Relaxed crystal structures

K3NiO2(O2) (P-1), relaxed in r2SCAN+U:
{"group": "P-1", "cell": {"a": 7.829, "b": 4.639, "c": 8.22, "alpha": 89.64, "beta": 113.55, "gamma": 87.74}, "sites": [["Ni", "1a", 0, 0, 0], ["Ni", "1c", 0, 0.5, 0], ["K", "2i", 0.3682, 0.2466, 0.3444], ["K", "2i", 0.6505, 0.2566, 0.0739], ["K", "2i", 1.032, 0.2589, 0.6531], ["O", "2i", 0, 0.2466, 0.1767], ["O", "2i", 0.1824, 0.2385, 0.9909], ["O", "2i", 0.4133, 0.3133, 0.6994], ["O", "2i", 0.2955, 0.542, 0.5961]]}

Cs3NiO2(SeO3) (P-1), relaxed in r2SCAN+U:
{"group": "P-1", "cell": {"a": 10.494, "b": 5.097, "c": 10.731, "alpha": 89.38, "beta": 121.32, "gamma": 90.13}, "sites": [["Ni", "1a", 0, 0, 0], ["Ni", "1c", 0, 0.5, 0], ["Cs", "2i", 0.3394, 0.2238, 0.3196], ["Cs", "2i", 0.6774, 0.2315, 0.0345], ["Cs", "2i", 0.9865, 0.2231, 0.6551], ["Se", "2i", 0.342, 0.3941, 0.6625], ["O", "2i", 0.9871, 0.2361, 0.1131], ["O", "2i", 0.103, 0.2622, 0.9683], ["O", "2i", 0.4954, 0.2618, 0.6711], ["O", "2i", 0.3376, 0.2562, 0.8048], ["O", "2i", 0.1945, 0.2602, 0.5125]]}

K3NiO2(SeO3) (P-1), relaxed in r2SCAN+U:
{"group": "P-1", "cell": {"a": 9.458, "b": 4.871, "c": 9.908, "alpha": 88.78, "beta": 121.8, "gamma": 90.06}, "sites": [["Ni", "1a", 0, 0, 0], ["Ni", "1c", 0, 0.5, 0], ["K", "2i", 0.3387, 0.2248, 0.3254], ["K", "2i", 0.6767, 0.228, 0.0348], ["K", "2i", 0.9982, 0.2172, 0.6644], ["Se", "2i", 0.3464, 0.4036, 0.6613], ["O", "2i", -0.0074, 0.232, 0.1309], ["O", "2i", 0.1294, 0.2624, 0.9805], ["O", "2i", 0.5141, 0.2597, 0.6676], ["O", "2i", 0.3464, 0.2628, 0.8193], ["O", "2i", 0.178, 0.2655, 0.5017]]}

CsO2 (Fmmm), relaxed in r2SCAN+U:
{"group": "Fmmm", "cell": {"a": 6.065, "b": 6.396, "c": 7.428}, "sites": [["Cs", "4a", 0, 0, 0], ["O", "8i", 0, 0, 0.4104]]}
